Relaxed structures from a DFT study of interstitial Cl in amorphous In-Ga-Zn oxide (In:Ga:Zn = 1:2:1)

They can include metastable forms and reference structures, such as a clean host or a free molecule. Learned potentials proposed many of the starting structures, and made any amorphous part.

A periodic cell (ClGa36In18O99Zn18, charge -1), relaxed in r2SCAN:
172
Lattice="12.9681 0 0 0 12.9681 0 0 0 12.9681" pbc="T T T"
In 8.511 12.802 0.024
Ga 11.377 8.401 0.069
Ga 5.766 10.717 0.076
O 12.959 1.523 0.199
Ga 1.14 6.308 0.182
O 2.55 7.652 0.264
O 11.632 10.262 0.295
O 12.668 4.996 0.476
O 5.226 5.246 0.493
Zn 2.6 3.516 0.564
O 6.85 9.25 0.585
Ga 8.612 9.82 0.688
O 12.91 7.716 0.826
O 9.672 8.261 0.784
In 11.087 1.408 1.037
O 4.616 11.893 1.034
O 2.317 5.251 1.11
O 7.148 11.753 1.083
O 3.382 1.846 1.159
O 7.685 3.642 1.179
Ga 9.175 6.505 1.24
Ga 1.48 1.132 1.327
Zn 3.805 6.505 1.298
O 1.743 10.266 1.303
O 9.085 1.113 1.596
Ga 6.523 4.995 1.768
O 7.474 6.554 1.896
Ga 0.794 8.895 1.991
Ga 11.255 10.937 2.033
Ga 12.81 4.138 2.088
O 1.173 2.808 2.228
Zn 6.416 8.205 2.198
O 9.419 10.663 2.205
O 11.689 12.669 2.218
O 6.286 1.432 2.322
O 11.29 3.085 2.286
Ga 6.002 12.561 2.303
Ga 7.906 2.244 2.413
O 10.409 5.889 2.401
O 4.576 7.85 2.471
In 2.942 11.543 2.461
O 1.336 12.858 2.692
Zn 4.425 1.874 2.779
O 12.208 9.597 2.89
O 1.653 8.035 3.341
O 4.345 12.92 3.37
O 6.18 4.473 3.47
Ga 12.745 0.091 3.836
O 0.316 4.785 3.79
Cl 3.261 5.639 3.8
Ga 3.453 8.4 3.814
O 7.317 8.798 3.827
O 6.782 11.833 3.847
O 8.755 2.969 3.881
O 3.61 10.263 3.947
Ga 10.616 2.818 3.983
In 8.413 10.62 4.105
In 1.713 3.106 4.246
Ga 10.617 6.088 4.154
O 3.734 2.761 4.285
Zn 0.709 6.656 4.276
O 11.287 1.217 4.494
Ga 11.724 9.415 4.67
Ga 4.787 4.186 4.766
O 11.8 7.366 4.766
O 1.012 1.203 4.899
O 12.11 11.592 4.86
O 10.926 4.379 5.003
In 7.757 4.362 5.093
O 9.014 6.376 5.144
O 9.922 9.468 5.075
In 5.231 12.32 5.119
Ga 7.537 7.611 5.157
O 6.123 3.226 5.673
O 6.567 6.137 5.749
O 3.413 8.238 5.703
Zn 10.628 12.839 5.832
Zn 3.114 10.164 5.907
O 1.755 11.505 6.048
Ga 2.056 0.384 6.121
O 0.879 6.376 6.25
O 12.748 9.413 6.22
O 8.797 11.524 6.165
O 1.531 3.599 6.304
In 12.642 4.518 6.28
O 4.038 4.969 6.433
O 3.83 0.277 6.493
Zn 2.798 6.694 6.649
O 4.993 10.72 6.643
O 6.245 0.395 6.715
O 9.427 1.25 6.67
O 7.652 8.666 6.691
Ga 0.045 11.191 6.683
Ga 9.199 9.749 6.855
O 8.828 4.161 6.991
In 12.385 7.607 7.131
Ga 5.518 5.786 7.241
In 9.397 6.251 7.274
In 5.612 2.408 7.433
Ga 10.042 2.748 7.403
Zn 5.886 9.162 7.413
O 11.614 12.129 7.395
O 11.895 2.861 7.454
O 11.445 5.696 7.641
O 10.271 8.18 7.602
In 8.106 0.031 7.689
Ga 2.648 4.028 7.717
O 1.203 0.677 7.765
Ga 5.018 12.241 7.789
O 5.253 7.389 8.057
O 3.78 2.656 8.319
O 6.071 4.466 8.323
O 2.614 5.775 8.44
Ga 0.211 2.04 8.566
O 0.935 10.941 8.584
O 9.161 10.349 8.661
O 7.094 1.929 8.866
Zn 10.633 11.727 8.908
O 6.585 12.101 8.953
Ga 1.96 12.418 8.99
O 1.361 3.408 9.107
O 12.756 8.204 9.136
O 3.75 11.88 9.078
In 7.804 3.963 9.221
O 9.768 3.072 9.267
Zn 10.783 4.778 9.309
O 9.008 5.81 9.33
O 5.9 9.498 9.481
O 9.33 0.017 9.552
In 10.307 8.647 9.701
Ga 5.422 7.76 9.874
Ga 0.284 9.871 9.898
O 12.354 1.641 10.21
Ga 2.923 5.969 10.223
In 7.722 10.423 10.247
O 11.421 10.4 10.23
O 1.995 0.681 10.308
In 3.24 2.463 10.339
Zn 4.71 10.868 10.367
In 6.521 0.691 10.485
Zn 12.72 6.78 10.475
O 3.666 7.646 10.499
O 8.488 8.5 10.634
In 10.271 1.539 10.662
O 11.957 4.949 10.718
O 4.022 4.595 10.826
Zn 0.607 3.968 10.931
O 6.334 6.615 10.946
Zn 8.331 6.652 11.123
O 1.361 6.01 11.241
O 4.74 1.313 11.278
O 7.125 4.029 11.261
O 1.463 9.651 11.279
O 11.285 7.727 11.364
O 6.374 11.609 11.455
O 12.919 12.029 11.476
Ga 0.632 0.823 11.561
Ga 5.604 5.063 11.647
O 7.973 1.453 11.787
O 1.855 2.881 11.848
Ga 11.189 11.406 11.846
Ga 2.964 8.742 11.878
O 4.323 9.961 12.015
O 9.116 10.855 12.136
O 10.516 0.125 12.298
O 10.14 2.963 12.312
Ga 8.304 3.26 12.462
Zn 11.004 4.771 12.459
O 9.221 5.63 12.563
Zn 1.233 11.136 12.642
Zn 3.928 0.455 12.784
O 2.072 12.888 12.916

A periodic cell (ClGa36In18O99Zn18, charge -1), relaxed in HSE06:
172
Lattice="12.9681 0 0 0 12.9681 0 0 0 12.9681" pbc="T T T"
In 8.519 12.815 0.019
Ga 11.373 8.424 0.108
Ga 5.77 10.723 0.073
O -0.001 1.527 0.162
Ga 1.143 6.331 0.191
O 2.564 7.643 0.238
O 11.609 10.285 0.359
Zn 2.643 3.545 0.528
O 12.666 5.033 0.466
O 5.215 5.228 0.49
O 6.852 9.283 0.637
Ga 8.613 9.85 0.738
O 9.671 8.288 0.823
O 12.913 7.748 0.857
In 11.107 1.41 1.016
O 4.621 11.896 1.037
O 3.403 1.863 1.134
O 2.297 5.256 1.128
O 7.15 11.784 1.064
O 7.672 3.632 1.16
Ga 9.148 6.531 1.227
Ga 1.509 1.154 1.275
Zn 3.798 6.507 1.301
O 1.736 10.277 1.339
O 9.102 1.141 1.565
Ga 6.519 4.987 1.76
O 7.444 6.558 1.867
Ga 12.854 4.136 2.046
Ga 0.768 8.929 2.035
Ga 11.231 10.972 2.097
O 1.18 2.793 2.213
O 11.295 3.126 2.206
Zn 6.399 8.208 2.226
O 11.686 12.704 2.237
O 6.306 1.428 2.349
O 9.403 10.671 2.276
Ga 6.01 12.563 2.301
Ga 7.919 2.249 2.402
O 10.345 5.893 2.404
O 4.559 7.85 2.481
In 2.957 11.548 2.474
O 1.362 12.873 2.628
Zn 4.428 1.864 2.772
O 12.194 9.64 2.955
O 1.627 8.03 3.352
O 4.362 12.913 3.382
O 6.191 4.462 3.462
Ga 12.823 0.16 3.798
O 0.336 4.765 3.757
Cl 3.267 5.663 3.815
Ga 3.428 8.394 3.816
O 6.776 11.822 3.834
Ga 10.644 2.896 3.911
O 8.777 2.985 3.86
O 7.299 8.776 3.876
O 3.58 10.251 3.938
Ga 10.571 6.067 4.146
O 3.736 2.803 4.242
In 1.723 3.122 4.235
In 8.373 10.599 4.169
Zn 0.714 6.618 4.274
O 11.434 1.379 4.47
O 11.778 7.316 4.733
Ga 11.655 9.229 4.67
Ga 4.796 4.198 4.762
O 1.131 1.2 4.859
O 12.184 11.765 4.899
O 10.949 4.404 4.984
In 7.745 4.328 5.098
O 9.903 9.48 5.124
In 5.282 12.358 5.129
O 8.998 6.356 5.17
Ga 7.511 7.563 5.176
O 6.11 3.214 5.672
O 6.529 6.091 5.715
O 3.405 8.231 5.7
Zn 10.897 0.104 5.878
Zn 3.153 10.163 5.906
Ga 2.08 0.352 6.121
O 1.776 11.477 6.098
O 12.686 9.399 6.194
O 8.524 11.357 6.236
O 1.511 3.63 6.287
In 12.623 4.515 6.298
O 0.844 6.39 6.259
O 4.028 4.961 6.433
O 3.849 0.253 6.491
Zn 2.78 6.689 6.645
O 5.025 10.722 6.631
Ga 0.027 11.181 6.616
O 6.252 0.422 6.728
O 9.456 1.197 6.665
O 7.663 8.52 6.762
Ga 9.146 9.691 6.904
O 8.841 4.144 6.964
Ga 5.506 5.777 7.231
In 12.398 7.615 7.19
In 9.397 6.246 7.285
In 5.619 2.424 7.446
Ga 10.017 2.727 7.398
O 11.877 2.834 7.441
Zn 5.901 9.154 7.41
O 11.62 12.101 7.413
O 11.44 5.693 7.642
O 10.281 8.16 7.647
O 1.203 0.673 7.741
Ga 2.633 4.024 7.709
In 8.107 12.934 7.652
Ga 5.015 12.234 7.783
O 5.236 7.375 8.047
O 3.781 2.67 8.314
O 6.097 4.469 8.299
O 2.599 5.765 8.44
Ga 0.207 2.021 8.558
O 0.924 10.933 8.602
O 9.163 10.321 8.704
O 7.082 1.945 8.875
Zn 10.626 11.713 8.919
O 6.567 12.108 8.949
Ga 1.954 12.402 8.965
O 1.341 3.398 9.087
O 3.744 11.868 9.067
O 9.756 3.06 9.25
In 7.797 3.953 9.233
O 12.76 8.214 9.167
Zn 10.776 4.761 9.308
O 8.993 5.784 9.316
O 9.322 0.026 9.518
O 5.916 9.478 9.475
In 10.318 8.655 9.737
Ga 5.413 7.746 9.856
Ga 0.282 9.891 9.927
O 12.337 1.598 10.183
Ga 2.921 5.971 10.217
O 1.964 0.688 10.268
In 3.234 2.442 10.32
In 7.722 10.391 10.267
O 11.415 10.406 10.26
Zn 4.727 10.858 10.348
In 6.521 0.679 10.458
Zn 12.713 6.787 10.51
O 3.662 7.649 10.483
In 10.267 1.528 10.636
O 11.953 4.953 10.711
O 8.507 8.497 10.661
O 4.028 4.604 10.811
Zn 0.624 3.99 10.914
O 6.321 6.615 10.941
Zn 8.317 6.643 11.111
O 4.735 1.286 11.234
O 1.366 6.017 11.244
O 7.125 4.037 11.262
O 1.471 9.655 11.294
O 11.304 7.766 11.398
O 6.394 11.583 11.443
Ga 0.617 0.786 11.535
O 12.913 12.001 11.508
Ga 5.599 5.065 11.645
O 7.938 1.432 11.784
O 1.887 2.912 11.825
Ga 2.975 8.743 11.866
Ga 11.182 11.399 11.885
O 4.331 9.964 12.008
O 9.126 10.864 12.179
O 10.514 0.135 12.282
O 10.111 2.965 12.26
Ga 8.282 3.222 12.449
Zn 10.992 4.768 12.455
O 9.233 5.669 12.559
Zn 1.257 11.136 12.663
Zn 3.942 0.462 12.774
O 2.082 12.905 12.867
